Relaxed structures from a DFT study of the 180° domain wall on (11-20) in wurtzite Al0.500Sc0.500N

They can include metastable forms and reference structures, such as a clean host or a free molecule. Learned potentials proposed many of the starting structures, and made any amorphous part.

The alloy with the wall at one place (60 Al, 120 N and 60 Sc atoms), relaxed in r2SCAN+rVV10:
240
Lattice="9.5952 0 0.0089 0 11.7402 -0.0022 0.0234 2.9293 25.4468" pbc="T T T"
N 7.318 3.256 0.732
Al 7.079 5.158 0.818
N 2.558 9.318 0.832
N 5.125 10.904 0.837
Sc 7.268 11.101 0.794
N 2.44 3.203 0.925
Sc 9.59 3.185 0.872
Al 2.141 5.145 0.877
N 5.16 5.366 0.874
Sc 0.078 9.141 0.881
Al 4.578 9.136 0.869
N 7.582 9.11 0.875
Al 2.174 11.189 0.867
N 0.185 11.266 0.852
Sc 4.748 3.335 0.975
N 0.238 5.208 1.024
N 2.752 6.089 2.367
N 7.494 6.108 2.408
N 2.629 0.304 2.501
Al 2.165 2.141 2.538
Al 4.624 6.168 2.466
N 0.21 2.064 2.558
Sc 7.17 2.226 2.584
Al 9.4 6.169 2.557
N 0.278 7.996 2.598
Sc 2.414 8.134 2.557
Sc 7.066 8.139 2.568
N 4.868 8.162 2.566
Sc 4.755 11.967 2.572
Al 9.381 11.998 2.633
N 5.083 2.264 2.717
N 7.454 11.895 2.728
N 4.922 5.076 4.072
N 2.551 3.057 4.208
Al 4.527 3.17 4.246
Sc 2.347 5.157 4.168
Sc 7.137 5.186 4.213
N 0.192 5.278 4.185
Al 2.203 11.184 4.192
Sc 0.035 3.18 4.268
N 7.568 3.228 4.29
Sc 9.563 9.142 4.303
Al 4.579 9.196 4.253
N 2.653 9.329 4.262
N 0.322 11.211 4.258
N 7.447 9.117 4.385
N 5.135 10.995 4.371
Al 7.027 10.982 4.361
N 2.737 12.116 5.747
N 4.944 8.172 5.819
Al 4.605 12.082 5.835
Al 2.259 2.177 5.91
N 4.929 2.284 5.917
Sc 4.773 6.065 5.926
Al 6.925 8.181 5.934
N 7.532 11.916 5.943
Al 9.423 12.025 5.946
N 0.351 2.087 5.975
Sc 7.073 2.239 5.974
N 2.64 6.024 6.031
Sc 9.502 6.206 6.045
Sc 2.454 8.126 5.997
N 0.388 8.158 6.009
N 7.296 6.284 6.096
N 5.047 11.187 7.43
N 7.32 9.175 7.503
Al 7.001 11.045 7.52
Al 4.53 3.19 7.603
N 7.62 3.37 7.595
N 5.136 4.968 7.622
N 0.267 11.205 7.626
Sc 2.36 11.158 7.583
Sc 0.082 3.225 7.667
N 2.559 3.211 7.685
Al 7.029 5.134 7.68
Al 2.248 5.217 7.692
Sc 4.773 9.148 7.679
Sc 9.54 9.166 7.686
N 0.362 5.29 7.847
N 2.588 9.094 7.818
N 5.157 2.362 9.17
N 2.746 6.234 9.196
Sc 7.245 2.287 9.301
Sc 4.833 6.136 9.327
Al 2.157 8.035 9.33
Sc 7.237 8.114 9.331
N 7.381 11.833 9.258
Al 9.342 11.921 9.326
Sc 4.848 12.075 9.268
N 2.766 12.18 9.314
N 0.184 2.037 9.396
Al 2.155 2.166 9.368
N 7.409 5.987 9.393
Al 9.363 6.128 9.428
N 5.197 8.148 9.41
N 0.175 8.027 9.484
Sc 2.337 5.18 10.941
N 2.692 8.977 10.857
Al 6.98 10.922 10.929
Sc 4.701 3.173 11.019
N 0.285 5.314 11.022
Al 4.601 8.981 10.954
N 5.042 10.82 10.97
N 0.252 10.995 10.954
Sc 2.376 11.034 10.988
N 2.463 3.016 11.082
Sc 0.016 3.225 11.108
N 7.479 3.338 11.063
Al 7.018 5.146 11.115
Al 9.452 9.09 11.093
N 7.574 9.174 11.05
N 5.057 5.204 11.168
N 7.367 11.912 12.486
N 4.897 8.023 12.583
Al 9.352 11.872 12.602
N 5.165 2.201 12.707
N 7.558 5.984 12.738
N 2.63 6.146 12.671
Al 4.563 6.158 12.692
Al 9.496 6.157 12.67
Sc 7.139 8.038 12.708
Sc 2.397 8.128 12.688
Sc 4.849 11.969 12.72
Al 2.186 2.028 12.77
Sc 7.277 2.249 12.793
N 0.196 8.107 12.755
N 0.162 2.027 12.861
N 2.69 11.973 12.851
N 9.474 10.923 14.225
N 0.109 5.04 14.27
N 4.634 5.228 14.296
N 2.377 2.991 14.421
Al 0.403 3.135 14.43
Sc 2.506 5.134 14.423
Al 7.655 5.076 14.412
N 6.931 9.048 14.445
Al 0.411 9.145 14.397
Sc 4.861 9.079 14.441
Sc 7.324 11.023 14.386
Sc 4.97 3.218 14.468
N 7.092 3.327 14.585
N 2.448 9.211 14.575
Al 2.829 11.135 14.555
N 4.805 11.165 14.65
Sc 0.22 12.081 15.947
N 9.424 2.383 16.015
N 9.499 8.24 15.97
Al 7.548 2.387 16.13
Sc 5.084 6.047 16.075
N 7.295 5.98 16.071
Sc 0.227 6.208 16.105
N 2.353 12.077 16.124
N 7.121 12.29 16.064
Al 2.772 2.213 16.16
N 2.382 6.281 16.233
N 4.751 8.076 16.225
Sc 7.385 8.09 16.155
Al 2.786 8.164 16.202
Al 5.205 12.191 16.186
N 4.67 2.227 16.317
N 2.242 3.299 17.629
Al 2.766 5.116 17.732
N 2.461 9.266 17.73
N 9.38 11.117 17.688
Al 2.848 11.161 17.724
Sc 0.174 3.303 17.823
N 4.671 4.937 17.754
Al 7.561 5.219 17.833
Sc 0.241 9.161 17.776
Sc 7.335 11.14 17.813
N 4.857 11.29 17.843
Al 5.242 3.159 17.861
N 7.206 3.25 17.892
N 9.438 5.333 17.93
Sc 5.011 9.153 17.945
N 7.212 9.051 18.02
N 2.27 12.008 19.283
Sc 2.665 2.286 19.445
N 2.364 5.998 19.37
Sc 5.009 6.102 19.436
N 7.114 6.257 19.381
Sc 0.19 12.04 19.435
N 4.793 2.278 19.502
Al 0.418 6.106 19.502
Sc 2.532 8.088 19.539
Al 5.229 12.167 19.525
Al 7.59 2.281 19.6
N 0.064 8.017 19.648
N 4.576 8.086 19.604
Al 7.659 8.092 19.591
N 7.203 12.135 19.648
N 9.511 2.341 19.685
N 4.704 11.167 21.021
N 0.041 5.134 21.078
Sc 2.602 11.075 21.114
N 7.09 3.127 21.188
Al 5.199 3.181 21.15
N 4.842 5.046 21.215
Sc 2.691 5.123 21.249
Sc 7.445 5.179 21.153
N 7.178 9.101 21.216
N 9.58 10.876 21.156
Al 7.624 11.02 21.183
N 2.241 3.144 21.309
Al 0.367 3.268 21.252
Al 0.396 9.028 21.279
Sc 5.055 9.136 21.267
N 2.332 9.004 21.435
N 4.636 14.075 22.723
N 9.44 8.149 22.805
Sc 0.214 12.149 22.824
Sc 5.071 12.102 22.817
N 7.301 12.143 22.75
Al 7.591 14.101 22.841
Sc 0.294 6.168 22.867
Al 7.57 8.127 22.87
N 2.401 12.189 22.873
Al 2.752 14.046 22.889
N 9.487 14.223 22.926
Sc 5.062 6.207 22.984
N 7.216 6.246 22.958
N 2.455 6.221 23.054
Al 2.795 8.117 23.07
N 4.7 8.256 23.119
N 7.103 3.353 24.392
Al 0.395 3.305 24.547
Al 7.574 5.196 24.528
N 0.118 11.093 24.542
Sc 4.997 3.228 24.55
N 2.38 3.286 24.587
N 9.496 5.083 24.557
N 7.264 8.989 24.56
Sc 0.145 9.058 24.614
Sc 2.584 11.011 24.568
Sc 7.39 11.076 24.573
Al 2.744 5.217 24.665
N 4.642 5.222 24.699
N 2.304 8.942 24.665
Al 5.227 9.14 24.67
N 4.913 11.029 24.712

The alloy with the wall at one place (60 Al, 120 N and 60 Sc atoms), relaxed in r2SCAN+rVV10:
240
Lattice="9.5952 0 -0.0001 0 11.7402 -0.0098 -0.0005 2.9129 25.4498" pbc="T T T"
N 0.147 5.026 0.654
N 4.954 5.243 0.733
N 0.197 10.93 0.69
N 2.756 3.027 0.805
Sc 2.361 5.063 0.832
Al 7.013 5.132 0.842
Al 9.381 9.084 0.78
Sc 7.241 11.134 0.834
Sc 4.858 3.157 0.923
Al 9.286 3.213 0.861
Sc 4.842 9.13 0.919
N 7.403 9.087 0.875
Al 2.213 11.017 0.897
N 7.28 3.255 1.039
N 2.668 9.192 0.996
N 5.096 11.17 1.066
Sc 0.032 0.433 2.432
N 0.364 2.477 2.427
N 0.154 8.184 2.405
N 2.546 0.337 2.518
N 7.59 0.546 2.525
Al 2.238 2.312 2.454
N 7.397 5.954 2.515
Sc 9.549 6.079 2.46
Al 2.123 8.193 2.514
Al 4.544 0.354 2.603
Sc 4.686 6.153 2.557
N 2.481 6.275 2.612
N 5.165 8.113 2.635
Al 6.982 2.294 2.701
Sc 7.232 8.052 2.651
N 5.075 2.153 2.754
N 2.63 3.331 4.06
N 5.153 4.938 4.149
Al 4.563 3.185 4.216
Al 7.034 5.065 4.176
Al 2.189 5.229 4.217
N 2.462 9.176 4.152
N 0.242 11.136 4.196
Al 2.173 11.089 4.158
Sc 7.152 11.186 4.231
N 5.035 11.255 4.215
N 7.455 3.191 4.34
Sc 9.565 3.27 4.312
Sc 9.582 9.099 4.326
Sc 4.676 9.206 4.256
N 0.289 5.309 4.357
N 7.449 9.123 4.439
N 2.743 6.023 5.809
N 7.366 6.209 5.763
N 2.65 11.957 5.76
Al 4.589 12.086 5.83
N 4.931 2.279 5.926
Sc 4.825 6.044 5.851
Al 9.324 6.176 5.921
N 5.067 8.1 5.95
Sc 2.439 2.29 5.958
Al 6.927 2.256 5.952
Sc 2.345 8.039 5.998
Al 7.008 8.121 5.958
Sc 9.543 12.076 5.989
N 7.426 12.162 6.038
N 0.403 2.33 6.118
N 0.221 7.994 6.127
N 5.009 11.169 7.441
N 0.067 5.125 7.497
N 7.506 3.085 7.553
Al 4.622 3.218 7.631
Al 9.399 3.234 7.633
N 5.037 5.053 7.643
Sc 7.165 5.134 7.614
Sc 2.287 5.157 7.629
N 0.292 10.84 7.6
Sc 2.388 10.976 7.606
Al 6.975 11.138 7.553
Al 9.329 9.037 7.652
Sc 4.867 9.099 7.727
N 7.347 9.11 7.685
N 2.75 3.191 7.816
N 2.802 8.951 7.81
N 5.186 2.328 9.143
Al 7.055 2.289 9.191
N 0.312 8.157 9.197
N 7.324 12.098 9.18
Sc 9.536 12.114 9.224
N 0.26 2.477 9.344
Sc 9.515 6.158 9.324
Sc 4.765 12.116 9.281
N 2.57 12.238 9.3
Al 2.171 2.374 9.407
Sc 4.71 6.22 9.365
N 7.366 6.259 9.389
Al 2.199 8.077 9.352
N 2.547 6.192 9.475
Al 7.039 8.133 9.458
N 5.155 8.24 9.594
N 7.375 3.361 10.803
Sc 4.816 3.234 10.935
N 2.68 3.263 11.046
Al 9.338 3.311 10.988
N 0.329 5.07 11.021
Al 7.014 5.262 10.97
N 2.499 8.973 11.028
N 7.558 8.957 11.037
Sc 0.106 9.087 11.035
Sc 7.199 10.957 10.957
N 0.128 11.139 10.98
Sc 2.435 11.138 11.049
Al 2.24 5.133 11.073
N 5.105 5.223 11.055
Al 4.518 9.119 11.1
N 4.846 10.996 11.15
N 7.261 6.194 12.613
N 4.787 2.075 12.704
Al 2.779 2.287 12.693
Sc 7.291 2.328 12.726
N 9.419 2.479 12.731
Al 2.64 8.076 12.748
Al 7.631 8.066 12.691
N 7.159 12.03 12.699
Sc 0.123 12.155 12.747
Sc 0.18 6.082 12.79
N 2.481 6.112 12.791
Sc 4.956 6.281 12.772
N 4.559 8.299 12.765
Al 5.171 11.97 12.764
N 2.26 12.246 12.761
N 9.546 8.118 12.875
N 7.008 8.964 14.219
N 2.255 9.072 14.303
Al 5.125 9.089 14.349
Al 0.386 3.222 14.405
N 2.407 3.223 14.389
Sc 7.348 5.078 14.421
Al 0.36 9.083 14.411
N 9.501 10.92 14.427
Sc 7.37 10.978 14.443
Sc 2.662 11.123 14.431
Sc 4.913 3.111 14.535
N 9.447 4.985 14.457
Al 2.802 5.143 14.459
N 4.886 11.072 14.477
N 6.954 3.058 14.624
N 4.75 5.201 14.552
N 4.826 8.054 15.98
N 9.561 8.125 16.014
Al 2.697 2.272 16.137
N 9.426 2.427 16.088
Sc 0.249 6.046 16.13
N 2.38 5.978 16.119
Al 5.132 6.147 16.13
N 7.065 6.147 16.124
Sc 2.646 8.033 16.053
Sc 7.418 8.132 16.073
Sc 0.139 12.098 16.123
N 2.201 12.205 16.125
Al 7.529 2.239 16.206
Al 5.202 12.045 16.189
N 4.593 2.111 16.298
N 7.174 12.062 16.294
N 2.213 3.354 17.606
Al 0.325 3.29 17.724
N 4.656 11.066 17.686
Al 5.129 3.143 17.795
Al 2.819 5.141 17.782
N 4.781 5.129 17.786
Sc 7.33 5.094 17.845
Sc 5.054 9.056 17.819
Sc 2.55 11.034 17.818
N 7.018 3.016 17.856
N 9.387 5.065 17.862
N 2.341 8.941 17.894
Sc 0.184 9.017 17.9
N 9.562 11.049 17.884
Al 7.597 11.072 17.887
N 7.232 9.175 17.998
Sc 2.507 2.307 19.396
N 4.568 2.325 19.351
Sc 5.028 12.084 19.439
N 7.252 12.086 19.433
N 9.587 2.385 19.456
N 2.36 6.077 19.491
Al 5.126 6.132 19.458
N 7.058 6.277 19.519
N 4.609 7.917 19.477
Al 2.726 7.998 19.489
Al 7.614 13.956 19.455
Sc 0.242 6.074 19.585
Al 7.53 8.106 19.647
N 9.426 8.112 19.74
Sc 0.207 12.011 19.665
N 2.355 11.965 19.657
N 2.333 9.089 21.05
N 7.119 2.97 21.138
N 4.758 5.186 21.06
Sc 4.998 3.094 21.172
Al 0.337 3.224 21.178
N 2.277 3.357 21.164
Sc 7.347 5.092 21.212
Al 2.801 5.156 21.157
Sc 4.955 8.979 21.236
Al 0.373 9.095 21.241
Al 2.778 10.973 21.199
Sc 7.353 10.95 21.206
N 9.422 4.996 21.294
N 7.036 8.881 21.304
N 4.738 11.049 21.256
N 9.425 10.892 21.376
N 2.179 11.803 22.766
N 4.513 13.7 22.836
Sc 2.473 13.86 22.833
Al 7.609 13.882 22.797
N 2.427 5.911 22.928
Sc 4.997 6.185 22.891
N 7.203 6.23 22.943
Sc 2.501 8.057 22.905
Al 7.623 8.065 22.911
N 9.593 8.172 22.901
Al 0.302 11.862 22.91
Al 5.135 11.956 22.88
N 7.045 12.098 22.865
N 0.008 13.886 22.85
Sc 0.204 6.015 23.026
N 4.552 8.152 23.048
N 7.055 3.019 24.35
Al 5.152 9.044 24.546
N 4.863 10.941 24.496
Sc 4.914 3.001 24.566
Al 0.347 3.142 24.579
Al 2.821 5.025 24.613
N 4.832 5.035 24.563
Sc 7.274 5.041 24.627
N 7.112 8.866 24.572
Al 0.276 9.055 24.585
N 2.19 9.061 24.624
Sc 2.593 11.011 24.61
Sc 7.337 10.957 24.551
N 9.568 10.985 24.604
N 2.362 3.168 24.709
N 9.429 4.951 24.784

The alloy with the wall at one place (60 Al, 120 N and 60 Sc atoms), relaxed in r2SCAN+rVV10:
240
Lattice="9.5952 0 0 0 11.7402 0 -0.0008 2.8917 25.4522" pbc="T T T"
N 0.154 5.024 0.653
N 4.96 5.241 0.733
N 0.202 10.929 0.69
N 2.762 3.025 0.804
Sc 2.367 5.061 0.83
Al 7.018 5.131 0.843
Al 9.386 9.083 0.781
Sc 7.248 11.133 0.834
Sc 4.865 3.155 0.923
Al 9.292 3.212 0.862
Sc 4.848 9.13 0.921
N 7.408 9.086 0.876
Al 2.218 11.016 0.898
N 7.286 3.254 1.04
N 2.674 9.191 0.999
N 5.102 11.169 1.065
Sc 0.037 0.431 2.433
N 0.368 2.476 2.429
N 0.159 8.183 2.405
N 2.55 0.336 2.519
N 7.595 0.545 2.524
Al 2.242 2.311 2.452
N 7.402 5.952 2.514
Sc 9.554 6.078 2.458
Al 2.129 8.191 2.516
Al 4.549 0.352 2.602
Sc 4.691 6.151 2.556
N 2.486 6.273 2.609
N 5.168 8.112 2.637
Al 6.988 2.293 2.703
Sc 7.236 8.05 2.652
N 5.082 2.151 2.752
N 2.636 3.332 4.056
N 5.159 4.936 4.147
Al 4.572 3.183 4.214
Al 7.039 5.066 4.177
Al 2.193 5.229 4.214
N 2.464 9.171 4.157
N 0.246 11.13 4.195
Al 2.177 11.084 4.159
Sc 7.155 11.181 4.228
N 5.037 11.25 4.212
N 7.459 3.192 4.346
Sc 9.566 3.271 4.314
Sc 9.587 9.094 4.328
Sc 4.675 9.203 4.259
N 0.294 5.31 4.354
N 7.452 9.119 4.439
N 2.751 6.023 5.804
N 7.367 6.212 5.764
N 2.654 11.951 5.762
Al 4.593 12.079 5.829
Sc 2.437 2.281 5.941
N 4.941 2.272 5.918
Sc 4.834 6.042 5.851
Al 9.327 6.175 5.918
Al 6.935 2.252 5.958
Sc 2.348 8.036 6.012
N 5.057 8.1 5.958
Al 7 8.123 5.955
Sc 9.546 12.072 5.989
N 7.429 12.158 6.033
N 0.4 2.325 6.119
N 0.229 7.991 6.133
N 5.008 11.155 7.435
N 0.073 5.11 7.48
Al 6.974 11.136 7.544
N 7.504 3.074 7.577
Al 4.625 3.207 7.614
Al 9.405 3.221 7.649
N 5.035 5.043 7.641
Sc 2.311 5.146 7.62
Sc 7.183 5.124 7.617
Al 9.316 9.051 7.64
N 0.296 10.846 7.604
Sc 2.394 10.968 7.616
Sc 4.853 9.085 7.745
N 7.346 9.117 7.666
N 2.757 3.173 7.793
N 2.771 8.941 7.846
N 5.117 2.308 9.135
Al 7.017 2.301 9.216
N 0.167 8.176 9.223
N 7.309 12.12 9.161
Sc 9.565 12.121 9.231
N 0.309 2.469 9.345
Sc 0.01 6.14 9.304
Sc 4.816 12.087 9.284
N 2.586 12.179 9.341
Al 2.229 2.314 9.358
Sc 4.801 6.207 9.372
N 7.342 6.212 9.404
Al 2.132 8.096 9.393
Al 7.114 8.097 9.412
N 2.419 6.2 9.463
N 5.193 8.202 9.563
N 7.086 3.338 10.848
Sc 4.931 3.232 10.957
Al 7.56 5.173 11.004
Sc 7.325 11.064 10.977
N 9.534 11.129 10.987
Al 0.387 3.285 11.08
N 2.394 3.268 11.094
N 9.493 5.074 11.06
Al 2.688 5.212 11.105
N 4.577 5.211 11.089
N 2.237 8.946 11.072
N 7.273 8.974 11.111
Sc 0.083 9.085 11.084
Sc 2.618 11.007 11.076
Al 5.24 9.101 11.178
N 4.91 10.982 11.167
N 7.145 6.16 12.594
N 4.704 2.067 12.695
Al 2.757 2.25 12.718
Sc 7.416 2.369 12.697
N 9.533 2.453 12.746
Al 7.568 8.023 12.745
Al 2.729 8.124 12.689
N 4.622 8.305 12.742
N 7.162 12.083 12.735
N 2.285 12.179 12.739
Sc 0.293 6.103 12.794
N 2.457 6.148 12.82
Sc 5 6.25 12.762
Al 5.199 11.994 12.774
Sc 0.178 12.114 12.751
N 9.43 8.096 12.896
N 6.996 8.966 14.261
N 2.266 9.054 14.273
Al 0.419 3.227 14.433
N 2.417 3.219 14.408
N 9.465 4.991 14.44
Sc 7.368 5.081 14.412
Al 0.362 9.063 14.399
Al 5.124 9.086 14.373
N 9.513 10.904 14.432
Sc 7.379 10.982 14.449
Sc 2.681 11.104 14.438
Sc 4.933 3.105 14.511
Al 2.818 5.143 14.475
N 4.896 11.072 14.483
N 6.98 3.064 14.601
N 4.75 5.194 14.557
Sc 2.64 8.026 16.045
N 4.817 8.045 15.987
N 9.584 8.121 16.018
Al 2.72 2.272 16.141
N 9.435 2.429 16.095
Sc 0.255 6.039 16.129
N 2.382 5.973 16.128
Al 5.141 6.143 16.129
N 7.077 6.144 16.121
Sc 7.433 8.13 16.091
Sc 0.151 12.097 16.122
N 2.213 12.206 16.122
Al 7.538 2.244 16.197
Al 5.214 12.046 16.19
N 4.615 2.115 16.289
N 7.186 12.065 16.295
N 2.226 3.351 17.611
Al 0.336 3.288 17.729
N 4.666 11.069 17.686
Al 5.141 3.144 17.792
Al 2.828 5.139 17.787
N 4.792 5.129 17.788
Sc 7.338 5.093 17.845
Sc 5.052 9.054 17.819
Sc 2.561 11.037 17.819
N 7.029 3.016 17.852
N 9.396 5.062 17.864
N 2.356 8.943 17.892
Sc 0.201 9.018 17.902
Al 7.607 11.073 17.887
N 9.573 11.05 17.883
N 7.237 9.177 18.003
N 4.58 2.324 19.349
Sc 2.518 2.306 19.399
Sc 5.039 12.084 19.439
N 7.262 12.087 19.433
Al 7.622 2.217 19.463
N 0.001 2.385 19.459
N 2.368 6.077 19.493
Al 5.136 6.132 19.458
N 7.069 6.279 19.519
N 4.617 7.916 19.479
Al 2.735 7.998 19.49
Sc 0.249 6.074 19.585
Al 7.539 8.108 19.647
N 9.436 8.114 19.74
Sc 0.216 12.011 19.666
N 2.363 11.965 19.659
N 7.127 2.971 21.137
N 4.767 5.186 21.061
N 2.341 9.089 21.05
Sc 5.007 3.094 21.171
Al 0.345 3.224 21.179
N 2.286 3.357 21.165
Sc 7.355 5.092 21.212
Al 2.809 5.157 21.158
Sc 4.964 8.978 21.237
Al 0.381 9.095 21.242
Sc 7.362 10.95 21.206
Al 2.787 10.972 21.2
N 9.431 4.996 21.295
N 7.045 8.881 21.306
N 4.747 11.049 21.257
N 9.434 10.892 21.376
N 2.187 11.802 22.767
N 4.521 13.7 22.835
Sc 2.481 13.86 22.833
Al 7.617 13.882 22.796
N 2.435 5.911 22.929
Sc 5.005 6.184 22.891
N 7.211 6.229 22.944
Sc 2.509 8.057 22.905
Al 7.63 8.064 22.912
N 0.005 8.172 22.901
Al 0.31 11.862 22.911
Al 5.143 11.956 22.88
N 7.053 12.098 22.865
N 0.015 13.886 22.851
Sc 0.211 6.014 23.027
N 4.56 8.151 23.048
N 7.062 3.018 24.349
Al 5.159 9.044 24.546
N 4.869 10.941 24.497
Sc 4.921 3 24.566
Al 0.354 3.141 24.58
Al 2.828 5.024 24.613
N 4.839 5.034 24.562
Sc 7.281 5.04 24.627
N 7.118 8.865 24.572
Al 0.283 9.054 24.585
N 2.197 9.061 24.623
Sc 2.6 11.011 24.611
Sc 7.343 10.957 24.552
N 9.575 10.985 24.604
N 2.369 3.167 24.71
N 9.435 4.949 24.785

The alloy with the wall at one place (60 Al, 120 N and 60 Sc atoms), relaxed in r2SCAN+rVV10:
240
Lattice="9.5952 0 0 0 11.7402 0 -0.0008 2.8917 25.4522" pbc="T T T"
N 0.149 5.025 0.659
N 4.957 5.242 0.738
N 0.198 10.93 0.695
N 2.759 3.026 0.809
Sc 2.363 5.062 0.836
Al 7.016 5.131 0.847
Al 9.382 9.084 0.786
Sc 7.243 11.135 0.84
Sc 4.861 3.155 0.927
Al 9.288 3.212 0.865
Sc 4.844 9.13 0.924
N 7.404 9.088 0.881
Al 2.215 11.017 0.902
N 7.282 3.253 1.044
N 2.67 9.192 1.003
N 5.097 11.171 1.071
Sc 0.033 0.432 2.438
N 0.366 2.475 2.43
N 0.155 8.185 2.411
N 2.547 0.336 2.523
N 7.591 0.545 2.533
Al 2.241 2.311 2.457
N 7.399 5.954 2.519
Sc 9.551 6.08 2.463
Al 2.124 8.193 2.52
Al 4.547 0.353 2.608
Sc 4.688 6.153 2.56
N 2.483 6.275 2.615
N 5.166 8.114 2.64
Al 6.983 2.293 2.708
Sc 7.234 8.052 2.657
N 5.077 2.152 2.759
N 2.633 3.332 4.063
Al 4.567 3.185 4.221
N 5.155 4.938 4.152
Al 7.035 5.065 4.181
Al 2.191 5.23 4.22
N 2.462 9.176 4.159
N 0.241 11.135 4.205
Al 2.172 11.089 4.162
Sc 7.155 11.185 4.241
N 5.039 11.255 4.22
N 7.456 3.191 4.349
Sc 9.565 3.271 4.314
Sc 9.583 9.098 4.334
Sc 4.676 9.206 4.26
N 0.291 5.31 4.36
N 7.451 9.123 4.445
N 2.743 6.024 5.812
N 7.367 6.21 5.766
N 2.653 11.958 5.761
Al 4.593 12.085 5.835
N 4.934 2.278 5.933
Sc 4.826 6.045 5.853
Al 9.324 6.175 5.924
Sc 2.443 2.29 5.957
Al 6.927 2.254 5.963
Sc 2.346 8.039 6.007
N 5.064 8.102 5.954
Al 7.007 8.122 5.964
Sc 9.541 12.079 5.997
N 0.406 2.333 6.116
N 0.223 7.992 6.138
N 7.427 12.161 6.053
N 5.014 11.169 7.446
N 0.065 5.119 7.498
N 7.503 3.076 7.571
Al 4.631 3.219 7.642
Al 9.395 3.225 7.633
N 5.041 5.053 7.64
Sc 7.167 5.129 7.616
Sc 2.284 5.153 7.63
N 0.284 10.845 7.609
Sc 2.384 10.979 7.604
Al 6.976 11.135 7.57
Al 9.333 9.038 7.661
Sc 4.859 9.098 7.731
N 7.35 9.108 7.688
N 2.759 3.19 7.814
N 2.791 8.954 7.823
N 5.19 2.343 9.167
Al 7.06 2.293 9.225
N 0.308 8.168 9.22
N 7.31 12.084 9.22
Sc 9.518 12.086 9.249
N 0.27 2.452 9.329
Sc 9.51 6.165 9.317
Sc 4.761 12.128 9.276
N 2.599 12.235 9.284
Al 2.171 2.357 9.383
Sc 4.716 6.198 9.368
N 7.362 6.254 9.392
Al 2.202 8.072 9.372
Al 7.033 8.134 9.445
N 2.542 6.185 9.474
N 5.156 8.222 9.578
N 7.46 3.349 10.829
Sc 4.738 3.194 10.981
N 2.622 3.266 11.047
Al 9.385 3.312 10.964
N 0.311 5.09 11.02
Al 7.013 5.235 10.975
N 7.513 8.979 11.048
Sc 7.049 10.989 11.026
N 0.31 11.095 10.958
Sc 2.431 11.076 11.002
Al 2.203 5.153 11.08
N 5.121 5.177 11.05
N 2.587 8.914 11.05
Sc 0.004 9.075 11.053
Al 4.511 9.076 11.105
N 4.826 10.987 11.161
N 5.118 2.052 12.647
N 7.287 6.215 12.599
Al 6.967 8.105 12.619
Sc 7.247 2.25 12.7
Al 2.172 2.379 12.668
N 0.188 2.452 12.7
Sc 9.525 6.123 12.744
Sc 4.769 6.217 12.747
Al 2.256 8.018 12.718
N 4.989 8.265 12.704
N 7.595 12.005 12.671
Sc 0.096 12.062 12.725
N 2.553 6.083 12.783
N 0.339 8.115 12.834
Al 4.576 12.036 12.754
N 2.56 12.247 12.755
N 2.417 9.037 14.313
N 7.047 9.022 14.258
N 2.38 3.232 14.419
N 9.382 4.998 14.426
Sc 7.259 5.071 14.412
Al 0.416 9.063 14.425
Al 5.077 9.125 14.377
Sc 7.364 11.016 14.413
Sc 4.904 3.054 14.463
Al 0.345 3.257 14.467
Al 2.794 5.123 14.476
N 0.068 10.904 14.458
Sc 2.571 11.1 14.502
N 4.856 11.103 14.464
N 6.989 3.033 14.601
N 4.766 5.162 14.558
N 4.847 8.042 15.992
N 9.585 8.116 16.002
Al 2.704 2.284 16.148
N 9.417 2.439 16.113
Sc 0.228 6.037 16.105
N 2.368 5.96 16.117
Al 5.141 6.135 16.134
N 7.069 6.145 16.124
Sc 2.677 8.005 16.073
Sc 7.425 8.139 16.064
Al 7.521 2.243 16.207
Al 5.197 12.046 16.179
Sc 0.131 12.107 16.154
N 2.191 12.227 16.175
N 4.602 2.116 16.276
N 7.186 12.059 16.289
N 2.217 3.358 17.618
Al 0.328 3.297 17.74
N 4.665 11.067 17.685
Al 5.126 3.145 17.785
Al 2.816 5.141 17.788
N 4.78 5.132 17.79
Sc 7.333 5.095 17.847
Sc 5.067 9.054 17.826
Sc 2.557 11.032 17.84
N 7.013 3.018 17.858
N 9.391 5.072 17.86
N 2.346 8.94 17.9
Sc 0.193 9.01 17.898
N 9.56 11.04 17.898
Al 7.596 11.065 17.89
N 7.239 9.169 18
N 4.571 2.323 19.345
Sc 2.51 2.303 19.4
Sc 5.036 12.084 19.44
N 7.254 12.085 19.435
Al 7.612 2.217 19.465
N 9.586 2.386 19.461
N 2.362 6.078 19.495
Al 5.129 6.132 19.46
N 7.062 6.277 19.523
N 4.612 7.917 19.482
Al 2.73 7.999 19.496
Sc 0.244 6.075 19.586
Al 7.536 8.105 19.649
N 9.432 8.113 19.742
Sc 0.206 12.01 19.674
N 2.355 11.964 19.671
N 7.119 2.969 21.141
N 4.76 5.185 21.063
N 2.337 9.089 21.057
Sc 4.999 3.093 21.17
Al 0.339 3.224 21.182
N 2.281 3.355 21.166
Sc 7.349 5.09 21.215
Al 2.803 5.156 21.16
Sc 4.959 8.978 21.241
Al 0.376 9.095 21.245
Sc 7.355 10.95 21.211
Al 2.783 10.972 21.209
N 9.425 4.995 21.296
N 7.04 8.881 21.308
N 4.743 11.049 21.261
N 9.427 10.891 21.384
N 2.182 11.803 22.774
N 4.516 13.701 22.838
Sc 2.476 13.86 22.836
Al 7.611 13.882 22.8
N 2.43 5.909 22.931
Sc 4.999 6.183 22.894
N 7.205 6.229 22.947
Sc 2.503 8.056 22.91
Al 7.626 8.064 22.914
N 0 8.171 22.905
Al 0.305 11.862 22.916
Al 5.138 11.957 22.884
N 7.048 12.098 22.87
N 0.01 13.886 22.854
Sc 0.206 6.013 23.028
N 4.555 8.15 23.053
N 7.058 3.018 24.355
N 4.865 10.941 24.501
Sc 4.917 3 24.569
Al 0.349 3.142 24.583
Al 2.824 5.024 24.616
N 4.835 5.035 24.566
Sc 7.277 5.04 24.63
N 7.115 8.865 24.576
Al 5.155 9.043 24.55
Al 0.278 9.054 24.589
N 2.192 9.06 24.628
Sc 2.595 11.01 24.617
Sc 7.339 10.957 24.556
N 9.57 10.985 24.61
N 2.365 3.168 24.713
N 9.43 4.95 24.787
